Relaxed surfaces of CaAu2 (Imma)

Miller indices refer to the conventional cell with roughly a = 4.6 Å, b = 7.1 Å, c = 8.1 Å. A slab's termination, or an adsorbate's site, needn't be the most stable one. Unless it was free, the lattice is the bulk crystal's, which may come from another functional.

A (011) slab (12 Au and 6 Ca atoms), relaxed in r2SCAN:
18
Lattice="4.5951 0 0 2.2976 5.4345 0 0 0 29.8368" pbc="T T F"
Au 4.595 0.153 7.8
Ca 4.595 3.689 8.429
Au 2.298 1.435 8.491
Au 2.298 3.153 10.577
Ca 4.595 0.921 10.718
Au 4.595 4.259 11.555
Au 2.298 1.199 12.89
Au 4.595 2.326 13.83
Ca 2.298 4.545 13.794
Ca 2.298 1.717 16.043
Au 4.595 3.937 16.007
Au 2.298 5.063 16.947
Au 4.595 2.003 18.282
Ca 4.595 5.342 19.119
Au 2.298 3.109 19.259
Au 2.298 4.828 21.346
Ca 4.595 2.573 21.408
Au 2.298 0.675 22.037

A (011) slab (12 Au and 6 Ca atoms), relaxed in r2SCAN:
18
Lattice="4.5951 0 0 2.2976 5.4345 0 0 0 28.9776" pbc="T T F"
Ca 2.298 0.34 7.7
Au 4.595 2.311 7.665
Au 2.298 3.628 8.157
Au 4.595 0.317 9.816
Ca 4.595 3.622 10.593
Au 2.298 1.393 10.791
Au 2.298 3.149 12.848
Ca 4.595 0.904 12.947
Au 4.595 4.249 13.823
Au 2.298 1.185 15.155
Ca 2.298 4.53 16.03
Au 4.595 2.285 16.13
Au 4.595 4.041 18.186
Ca 2.298 1.812 18.385
Au 2.298 5.118 19.162
Au 4.595 1.807 20.82
Au 2.298 3.124 21.313
Ca 4.595 5.094 21.278

A (121) slab (20 Au and 10 Ca atoms), relaxed in r2SCAN:
30
Lattice="5.9002 0 0 -1.9217 8.5644 0 0 0 26.9148" pbc="T T F"
Au 3.868 3.529 7.711
Au 0.101 7.748 8.083
Ca 4.875 0.69 8.171
Ca 0.686 4.699 8.279
Au 3.795 6.175 8.318
Au 1.935 1.852 8.584
Au 1.905 6.863 10.141
Au 0.182 2.415 10.575
Ca 3.28 3.974 10.683
Ca -1.066 7.857 10.909
Au 3.924 0.86 11.092
Au 0.363 5.012 11.423
Au 1.962 1.608 12.809
Au 4.323 5.697 13.225
Ca 1.511 7.289 13.351
Ca 4.922 2.601 13.564
Au 2.109 4.193 13.69
Au -1.429 8.282 14.106
Au 0.169 4.878 15.492
Au 4.43 0.465 15.822
Ca 1.598 2.033 16.006
Ca 3.152 5.916 16.231
Au 0.35 7.475 16.34
Au 4.527 3.027 16.774
Au -1.403 8.038 18.331
Au 2.637 3.715 18.597
Ca -0.154 5.191 18.636
Ca 3.479 0.636 18.744
Au 0.431 2.142 18.832
Au 2.564 6.361 19.204

A (112) slab (20 Au and 10 Ca atoms), relaxed in r2SCAN:
30
Lattice="5.9002 0 0 -2.4538 8.0725 0 0 0 27.869" pbc="T T F"
Au 2.001 3.536 7.801
Au 3.832 5.63 7.801
Ca 0.573 0.665 8.026
Au 3.57 1.282 8.579
Ca 0.804 6.25 8.841
Au -0.519 3.328 8.969
Au 3.621 6.611 10.353
Ca 2.438 3.611 10.699
Au 2.118 0.429 10.751
Au -0.469 4.504 11.452
Ca 5.071 1.321 11.579
Au 1.424 6.404 11.922
Au 2.002 1.668 13.17
Ca -1.62 6.771 13.424
Au 3.927 3.575 13.527
Au 1.309 7.657 14.342
Ca 0.955 4.461 14.445
Au -0.213 1.492 14.699
Au 3.811 4.828 15.947
Ca 2.618 1.839 16.29
Au -0.196 6.728 16.417
Au -0.329 2.731 17.118
Ca 2.798 7.621 17.17
Au 1.615 4.621 17.516
Au -0.146 7.905 18.9
Ca -1.468 4.982 19.028
Au 4.12 1.877 19.29
Ca 1.216 2.495 19.843
Au 1.403 5.602 20.068
Au 3.234 7.696 20.068

A (031) slab (20 Au and 10 Ca atoms), relaxed in r2SCAN:
30
Lattice="4.5951 0 0 2.2976 12.8709 0 0 0 26.1746" pbc="T T F"
Au 2.298 11.055 7.868
Au 4.595 12.578 8.128
Ca 2.298 5.054 8.179
Ca 4.595 9.672 9.212
Au 2.298 2.176 9.253
Au 4.595 3.617 9.623
Au 4.595 6.358 9.618
Ca 4.595 0.224 10.078
Au 2.298 7.651 10.198
Au 2.298 10.083 11.408
Ca 2.298 4.77 11.535
Au 4.595 11.489 11.879
Au 2.298 1.32 12.078
Au 4.595 2.757 12.47
Ca 4.595 8.116 12.454
Au 4.595 5.175 13.705
Ca 2.298 12.688 13.721
Au 2.298 6.612 14.097
Au 2.298 9.314 14.295
Ca 2.298 3.163 14.64
Au 4.595 10.72 14.766
Au 2.298 0.281 15.976
Ca 4.595 7.708 16.096
Au 4.595 1.574 16.556
Au 4.595 4.316 16.552
Au 2.298 5.756 16.922
Ca 2.298 11.131 16.962
Ca 2.298 2.878 17.996
Au 2.298 8.225 18.047
Au 4.595 9.748 18.306
